Relaxed crystal structures

BaCu4O5 (I4/mmm), relaxed in r2SCAN:
{"group": "I4/mmm", "cell": {"a": 3.836, "c": 19.488}, "sites": [["Ba", "2a", 0, 0, 0], ["Cu", "8g", 0, 0.5, 0.1689], ["O", "2b", 0, 0, 0.5], ["O", "4e", 0, 0, 0.1559], ["O", "4e", 0, 0, 0.3251]]}

BaCu4O5 (P4/m), relaxed in r2SCAN:
{"group": "P4/m", "cell": {"a": 6.132, "c": 3.949}, "sites": [["Ba", "1b", 0, 0, 0.5], ["Cu", "4j", 0.6034, 0.2002, 0], ["O", "4j", 0.3085, 0.1052, 0], ["O", "1c", 0.5, 0.5, 0]]}

BaCu4O5 (C2/m), relaxed in r2SCAN:
{"group": "C2/m", "cell": {"a": 18.791, "b": 3.913, "c": 3.817, "beta": 106.54}, "sites": [["Ba", "2c", 0, 0, 0.5], ["O", "2b", 0, 0.5, 0], ["Cu", "4i", 0.107, 0.5, 0.1231], ["O", "4i", 0.1138, 0, 0.1678], ["Cu", "4i", 0.2118, 0, 0.1209], ["O", "4i", 0.209, 0.5, 0.1136]]}

BaCu4O5 (Pmma), relaxed in r2SCAN:
{"group": "Pmma", "cell": {"a": 5.492, "b": 3.957, "c": 13.677}, "sites": [["Ba", "2e", 0.25, 0, 0.298], ["Cu", "2f", 0.25, 0.5, 0.1003], ["Cu", "2f", 0.25, 0.5, 0.4975], ["Cu", "2f", 0.25, 0.5, 0.7004], ["Cu", "2f", 0.25, 0.5, 0.9013], ["O", "2b", 0, 0.5, 0], ["O", "4j", 0.0042, 0.5, 0.8022], ["O", "4j", 0.0084, 0.5, 0.5977]]}

BaCu4O5 (C2/m), relaxed in r2SCAN:
{"group": "C2/m", "cell": {"a": 105.77, "b": 5.45, "c": 3.956, "beta": 92.45}, "sites": [["Cu", "2a", 0, 0, 0], ["Cu", "2d", 0, 0.5, 0.5], ["Cu", "4i", 0.0189, 0, 0.5235], ["Cu", "4i", 0.5189, 0, 0.0189], ["Cu", "4i", 0.0416, 0, 0.8231], ["Cu", "4i", 0.5417, 0, 0.7467], ["Cu", "4i", 0.0939, 0, 0.8211], ["Cu", "4i", 0.5934, 0, 0.8198], ["Cu", "4i", 0.1455, 0, 0.8801], ["Cu", "4i", 0.646, 0, 0.8807], ["Cu", "4i", 0.1982, 0, 0.9404], ["Cu", "4i", 0.6976, 0, 0.9397], ["Cu", "4i", 0.2497, 0, 0.9996], ["Cu", "4i", 0.0676, 0, 0.7885], ["Cu", "4i", 0.6197, 0, 0.8507], ["Cu", "4i", 0.1718, 0, 0.91], ["Cu", "4i", 0.724, 0, 0.97], ["Ba", "4i", 0.5676, 0, 0.291], ["Ba", "4i", 0.1197, 0, 0.3506], ["Ba", "4i", 0.6718, 0, 0.4101], ["Ba", "4i", 0.2239, 0, 0.4699], ["O", "8j", 0.0095, 0.2498, 0.261], ["O", "8j", 0.0287, 0.2516, 0.7827], ["O", "8j", 0.0544, 0.2453, 0.7845], ["O", "8j", 0.0809, 0.2426, 0.8053], ["O", "8j", 0.1064, 0.2572, 0.8355], ["O", "8j", 0.133, 0.2569, 0.8659], ["O", "8j", 0.1585, 0.2431, 0.8949], ["O", "8j", 0.1851, 0.243, 0.9252], ["O", "8j", 0.2106, 0.257, 0.9548], ["O", "8j", 0.2373, 0.2569, 0.9851]]}

BaCu4O5 (C2/m), relaxed in r2SCAN:
{"group": "C2/m", "cell": {"a": 53.692, "b": 5.46, "c": 3.928, "beta": 93.55}, "sites": [["Cu", "2a", 0, 0, 0], ["Cu", "2d", 0, 0.5, 0.5], ["Cu", "4i", 0.0445, 0, 0.7624], ["Cu", "4i", 0.5447, 0, 0.8415], ["Cu", "4i", 0.1478, 0, 0.9137], ["Cu", "4i", 0.6466, 0, 0.9133], ["Cu", "4i", 0.2495, 0, 0.9996], ["Cu", "4i", 0.0958, 0, 0.8726], ["Cu", "4i", 0.6987, 0, 0.9565], ["Ba", "4i", 0.5958, 0, 0.3696], ["Ba", "4i", 0.1985, 0, 0.4565], ["O", "8j", 0.0193, 0.2514, 0.7667], ["O", "8j", 0.0697, 0.2452, 0.8396], ["O", "8j", 0.1221, 0.2423, 0.8929], ["O", "8j", 0.1723, 0.2576, 0.9342], ["O", "8j", 0.2249, 0.2572, 0.9787]]}

BaCu4O5 (C2/m), relaxed in r2SCAN:
{"group": "C2/m", "cell": {"a": 5.665, "b": 127.52, "c": 4.034, "beta": 134.56}, "sites": [["Ba", "4g", 0, 0.1299, 0], ["Ba", "4g", 0, 0.2611, 0], ["Ba", "4h", 0, 0.1967, 0.5], ["Ba", "4h", 0, 0.3254, 0.5], ["Cu", "4g", 0, 0.2257, 0], ["Cu", "4g", 0, 0.3541, 0], ["Cu", "4g", 0, 0.3839, 0], ["Cu", "4h", 0, 0.1613, 0.5], ["Cu", "4h", 0, 0.2901, 0.5], ["Cu", "4i", 0.2529, 0, 0.0012], ["Cu", "8j", 0.2265, 0.1017, 0.4521], ["Cu", "8j", 0.2459, 0.4186, 0.9979], ["Cu", "8j", 0.247, 0.4796, 0.4944], ["Cu", "8j", 0.25, 0.0611, 0.4987], ["Cu", "8j", 0.2495, 0.4593, 0.9981], ["O", "4g", 0, 0.211, 0], ["O", "4g", 0, 0.2405, 0], ["O", "4g", 0, 0.3396, 0], ["O", "4g", 0, 0.3684, 0], ["O", "4h", 0, 0.0101, 0.5], ["O", "4h", 0, 0.0306, 0.5], ["O", "4h", 0, 0.0508, 0.5], ["O", "4h", 0, 0.0713, 0.5], ["O", "4h", 0, 0.0915, 0.5], ["O", "4h", 0, 0.1125, 0.5], ["O", "4h", 0, 0.1466, 0.5], ["O", "4h", 0, 0.1761, 0.5], ["O", "4h", 0, 0.2754, 0.5], ["O", "4h", 0, 0.3048, 0.5], ["O", "4h", 0, 0.3874, 0.5], ["O", "4h", 0, 0.4084, 0.5], ["O", "4h", 0, 0.4287, 0.5], ["O", "4h", 0, 0.4491, 0.5], ["O", "4h", 0, 0.4694, 0.5], ["O", "4h", 0, 0.4898, 0.5]]}
